Relaxed structures: Pm-3m NiAl(110) on Pnnm CaBr2(110)

11 cells of NiAl(110) on 3 of CaBr2(110), with [1-13] along [1-10]; the film is strained by +0.7% and −3.0% in the plane and +0.3% along its normal. The learned potential PET-MAD placed the film on the substrate, for up to three pairs of terminations. DFT then relaxed up to 6 Å on each side of the interface, with the rest of the substrate held and the rest of the film rigid, and the same atoms of each slab alone.

The interface (66 Al, 48 Br, 24 Ca and 66 Ni atoms), relaxed in r2SCAN+rVV10:
204
Lattice="0 9.5426 0 -12.9992 0 0 0 0 44.8" pbc="T T F"
Br -8.667 9.337 6.966
Br -4.334 9.337 6.966
Br -0.001 9.337 6.966
Br -10.832 5.943 8.197
Br -6.499 5.943 8.197
Br -2.166 5.943 8.197
Ca -10.834 8.947 8.708
Ca -6.501 8.947 8.708
Ca -2.168 8.947 8.708
Ca -12.998 4.182 8.938
Ca -8.665 4.182 8.938
Ca -4.332 4.182 8.938
Br -10.829 2.339 9.261
Br -6.496 2.339 9.261
Br -2.163 2.339 9.261
Br -8.667 8.627 10.698
Br -4.334 8.627 10.698
Br -0.001 8.627 10.698
Br -8.667 4.705 11.695
Br -4.333 4.705 11.695
Br 0 4.705 11.695
Br -10.833 1.468 13.312
Br -6.5 1.468 13.312
Br -2.167 1.468 13.312
Ca -10.833 4.346 13.556
Ca -6.5 4.346 13.556
Ca -2.167 4.346 13.556
Ca -8.666 9.117 13.556
Ca -4.333 9.117 13.556
Ca 0 9.117 13.556
Br -10.833 7.224 13.801
Br -6.5 7.224 13.801
Br -2.167 7.224 13.801
Br -8.666 4.186 15.459
Br -4.333 4.186 15.459
Br 0 4.186 15.459
Br -8.666 9.49 16.42
Br -4.333 9.49 16.42
Br 0 9.49 16.42
Br -10.833 6.452 18.078
Br -6.5 6.452 18.078
Br -2.167 6.452 18.078
Ca -8.666 4.559 18.323
Ca -4.333 4.559 18.323
Ca 0 4.559 18.323
Ca -10.833 9.33 18.323
Ca -6.5 9.33 18.323
Ca -2.167 9.33 18.323
Br -10.833 2.665 18.567
Br -6.5 2.665 18.567
Br -2.167 2.665 18.567
Br -8.666 9.142 20.274
Br -4.329 9.123 20.272
Br -0.003 9.123 20.269
Br -12.991 5.097 21.11
Br -8.68 5.144 21.095
Br -4.326 5.134 21.084
Br -10.854 1.821 22.793
Br -6.461 1.808 22.809
Br -2.189 1.805 22.86
Ca -6.5 4.755 22.935
Ca -2.179 4.749 22.963
Ca -10.82 4.764 22.987
Ca -8.664 9.54 23.168
Ca -4.335 9.461 23.172
Ca 0.001 9.499 23.157
Br -6.531 7.648 23.564
Br -2.145 7.638 23.56
Br -10.811 7.66 23.571
Br -8.634 4.313 24.696
Br -0.008 4.444 24.727
Br -4.357 4.546 24.717
Al -2.396 0.265 27.519
Al -7.116 1.135 27.514
Al -11.839 1.99 27.544
Al -8.306 3.73 27.516
Al -0.036 4.605 27.492
Al -4.766 5.479 27.529
Al -1.223 7.206 27.541
Al -5.949 8.065 27.517
Al -10.675 8.936 27.523
Al -3.569 2.846 27.571
Al -9.496 6.353 27.567
Ni -4.758 0.686 27.732
Ni -9.477 1.554 27.748
Ni -8.31 8.516 27.741
Ni -0.036 9.375 27.733
Ni -1.207 2.425 27.772
Ni -5.941 3.297 27.786
Ni -10.672 4.172 27.8
Ni -2.399 5.036 27.799
Ni -7.127 5.906 27.785
Ni -11.858 6.772 27.774
Ni -3.586 7.642 27.756
Al -8.896 0.263 29.669
Ni -11.259 0.69 29.677
Al -0.62 1.125 29.671
Ni -2.985 1.547 29.691
Al -5.346 1.986 29.671
Ni -7.714 2.421 29.684
Al -10.075 2.854 29.673
Ni -12.444 3.299 29.677
Al -1.806 3.725 29.68
Ni -4.173 4.169 29.675
Al -6.535 4.601 29.68
Ni -8.896 5.031 29.68
Al -11.263 5.477 29.684
Ni -0.625 5.903 29.687
Al -2.994 6.346 29.679
Ni -5.356 6.782 29.693
Al -7.723 7.213 29.673
Ni -10.085 7.652 29.69
Al -12.45 8.077 29.669
Ni -1.811 8.511 29.674
Al -4.174 8.94 29.668
Ni -6.535 9.372 29.664
Al -2.397 0.26 31.711
Ni -4.76 0.695 31.688
Al -7.123 1.127 31.706
Ni -9.487 1.562 31.69
Al -11.851 1.997 31.705
Ni -1.215 2.426 31.69
Al -3.579 2.865 31.705
Ni -5.942 3.294 31.684
Al -8.306 3.732 31.706
Ni -10.669 4.164 31.683
Al -0.034 4.599 31.707
Ni -2.399 5.036 31.684
Al -4.763 5.468 31.707
Ni -7.127 5.906 31.688
Al -9.49 6.337 31.707
Ni -11.855 6.775 31.692
Al -1.219 7.206 31.706
Ni -3.584 7.641 31.69
Al -5.947 8.076 31.708
Ni -8.31 8.507 31.687
Al -10.672 8.941 31.711
Ni -0.035 9.372 31.687
Al -8.898 0.263 33.735
Ni -11.261 0.697 33.742
Al -0.626 1.131 33.735
Ni -2.989 1.564 33.742
Al -5.353 1.998 33.735
Ni -7.716 2.432 33.742
Al -10.08 2.866 33.735
Ni -12.443 3.299 33.742
Al -1.808 3.733 33.735
Ni -4.171 4.167 33.742
Al -6.535 4.601 33.735
Ni -8.898 5.034 33.742
Al -11.262 5.468 33.735
Ni -0.625 5.902 33.742
Al -2.99 6.336 33.735
Ni -5.352 6.769 33.742
Al -7.717 7.203 33.735
Ni -10.079 7.637 33.742
Al -12.444 8.071 33.735
Ni -1.807 8.504 33.742
Al -4.171 8.938 33.735
Ni -6.534 9.372 33.742
Ni -4.762 0.697 35.717
Ni -9.489 1.564 35.717
Ni -1.217 2.432 35.717
Ni -5.944 3.299 35.717
Ni -10.671 4.167 35.717
Ni -2.398 5.034 35.717
Ni -7.125 5.902 35.717
Ni -11.853 6.769 35.717
Ni -3.58 7.637 35.717
Ni -8.307 8.504 35.717
Ni -0.035 9.372 35.717
Al -2.399 0.264 35.768
Al -7.126 1.131 35.768
Al -11.853 1.999 35.768
Al -3.581 2.866 35.768
Al -8.308 3.734 35.768
Al -0.036 4.601 35.768
Al -4.763 5.469 35.768
Al -9.49 6.336 35.768
Al -1.217 7.204 35.768
Al -5.944 8.071 35.768
Al -10.671 8.939 35.768
Ni -11.261 0.698 37.692
Ni -2.989 1.566 37.692
Ni -7.716 2.433 37.692
Ni -12.443 3.301 37.692
Ni -4.171 4.168 37.692
Ni -8.898 5.036 37.692
Ni -0.626 5.903 37.692
Ni -5.353 6.771 37.692
Ni -10.08 7.638 37.692
Ni -1.807 8.506 37.692
Ni -6.534 9.373 37.692
Al -8.899 0.264 37.855
Al -0.627 1.131 37.855
Al -5.354 1.999 37.855
Al -10.081 2.866 37.855
Al -1.808 3.734 37.855
Al -6.535 4.601 37.855
Al -11.262 5.469 37.855
Al -2.99 6.336 37.855
Al -7.717 7.204 37.855
Al -12.444 8.071 37.855
Al -4.172 8.939 37.855

The strained slab of Pm-3m NiAl(110) alone (66 Al and 66 Ni atoms), relaxed in r2SCAN+rVV10:
132
Lattice="0 9.5426 0 -12.9992 0 0 0 0 24" pbc="T T F"
Al -2.399 0.263 6.8
Al -7.126 1.13 6.8
Al -11.853 1.998 6.8
Al -3.581 2.865 6.8
Al -8.308 3.733 6.8
Al -0.036 4.6 6.8
Al -4.763 5.468 6.8
Al -9.49 6.335 6.8
Al -1.217 7.203 6.8
Al -5.944 8.07 6.8
Al -10.671 8.938 6.8
Ni -4.763 0.696 7.033
Ni -9.49 1.564 7.033
Ni -1.217 2.431 7.033
Ni -5.944 3.299 7.033
Ni -10.671 4.166 7.033
Ni -2.399 5.034 7.033
Ni -7.126 5.901 7.033
Ni -11.853 6.769 7.033
Ni -3.581 7.636 7.033
Ni -8.308 8.504 7.033
Ni -0.036 9.371 7.033
Al -8.899 0.263 8.941
Al -0.627 1.13 8.941
Al -5.354 1.998 8.941
Al -10.081 2.865 8.941
Al -1.808 3.733 8.941
Al -6.535 4.6 8.941
Al -11.262 5.468 8.941
Al -2.99 6.335 8.941
Al -7.717 7.203 8.941
Al -12.444 8.07 8.941
Al -4.172 8.938 8.941
Ni -11.262 0.696 8.953
Ni -2.99 1.564 8.953
Ni -7.717 2.431 8.953
Ni -12.444 3.299 8.953
Ni -4.172 4.166 8.953
Ni -8.899 5.034 8.953
Ni -0.627 5.901 8.953
Ni -5.354 6.769 8.953
Ni -10.081 7.636 8.953
Ni -1.808 8.504 8.953
Ni -6.535 9.371 8.953
Al -2.399 0.263 10.977
Ni -4.763 0.696 10.959
Al -7.126 1.13 10.977
Ni -9.49 1.564 10.959
Al -11.853 1.998 10.977
Ni -1.217 2.431 10.959
Al -3.581 2.865 10.977
Ni -5.944 3.299 10.959
Al -8.308 3.732 10.977
Ni -10.671 4.166 10.959
Al -0.036 4.6 10.977
Ni -2.399 5.034 10.959
Al -4.763 5.468 10.977
Ni -7.126 5.901 10.959
Al -9.49 6.335 10.977
Ni -11.853 6.769 10.959
Al -1.217 7.202 10.977
Ni -3.581 7.636 10.959
Al -5.944 8.07 10.977
Ni -8.308 8.504 10.959
Al -10.671 8.938 10.977
Ni -0.036 9.371 10.959
Al -8.899 0.263 13.005
Ni -11.262 0.696 13.012
Al -0.627 1.13 13.005
Ni -2.99 1.564 13.012
Al -5.354 1.998 13.005
Ni -7.717 2.431 13.012
Al -10.081 2.865 13.005
Ni -12.444 3.299 13.012
Al -1.808 3.733 13.005
Ni -4.171 4.166 13.012
Al -6.535 4.6 13.005
Ni -8.898 5.034 13.012
Al -11.262 5.468 13.005
Ni -0.626 5.901 13.012
Al -2.99 6.335 13.005
Ni -5.353 6.769 13.012
Al -7.717 7.203 13.005
Ni -10.08 7.636 13.012
Al -12.444 8.07 13.005
Ni -1.808 8.504 13.012
Al -4.172 8.938 13.005
Ni -6.535 9.371 13.012
Al -2.4 0.263 15.038
Ni -4.763 0.696 14.987
Al -7.127 1.131 15.038
Ni -9.49 1.564 14.987
Al -11.854 1.998 15.038
Ni -1.217 2.431 14.987
Al -3.582 2.866 15.038
Ni -5.944 3.299 14.987
Al -8.309 3.733 15.038
Ni -10.671 4.166 14.987
Al -0.036 4.601 15.038
Ni -2.399 5.034 14.987
Al -4.763 5.468 15.038
Ni -7.126 5.901 14.987
Al -9.49 6.336 15.038
Ni -11.853 6.769 14.987
Al -1.218 7.203 15.038
Ni -3.581 7.636 14.987
Al -5.945 8.071 15.038
Ni -8.308 8.504 14.987
Al -10.672 8.938 15.038
Ni -0.036 9.371 14.987
Ni -11.262 0.698 16.962
Ni -2.99 1.565 16.962
Ni -7.717 2.433 16.962
Ni -12.444 3.3 16.962
Ni -4.172 4.168 16.962
Ni -8.899 5.035 16.962
Ni -0.626 5.903 16.962
Ni -5.353 6.77 16.962
Ni -10.08 7.638 16.962
Ni -1.808 8.505 16.962
Ni -6.535 9.373 16.962
Al -8.899 0.263 17.126
Al -0.627 1.131 17.126
Al -5.354 1.998 17.126
Al -10.081 2.865 17.126
Al -1.809 3.733 17.126
Al -6.536 4.601 17.126
Al -11.263 5.468 17.126
Al -2.991 6.335 17.126
Al -7.718 7.203 17.126
Al -12.445 8.07 17.126
Al -4.173 8.938 17.126
